Relaxed surfaces of Sr3Zr2O7 (Cmc21)

Miller indices refer to the conventional cell with roughly a = 20.9 Å, b = 5.8 Å, c = 5.8 Å. A slab's termination, or an adsorbate's site, needn't be the most stable one. Unless it was free, the lattice is the bulk crystal's, which may come from another functional.

A (100) slab (14 O, 6 Sr and 4 Zr atoms), relaxed in r2SCAN:
24
Lattice="5.8265 0 0 0 5.8266 0 0 0 23.647" pbc="T T F"
O 4.75 2.733 7.729
O 1.077 5.647 7.729
Sr 4.501 0.227 7.883
Sr 1.326 3.14 7.883
O 2.623 1.743 9.49
O 3.203 4.657 9.49
Zr 1.471 0.018 9.73
Zr 4.355 2.931 9.73
O 5.549 1.168 10.011
O 0.278 4.081 10.011
O 1.838 0.093 11.823
Sr 1.449 2.737 11.823
O 3.988 3.007 11.823
Sr 4.377 5.651 11.823
O 5.549 1.168 13.636
O 0.278 4.081 13.636
Zr 1.471 0.018 13.917
Zr 4.355 2.931 13.917
O 2.623 1.743 14.157
O 3.203 4.657 14.157
Sr 4.501 0.227 15.764
Sr 1.326 3.14 15.764
O 4.75 2.733 15.918
O 1.077 5.647 15.918
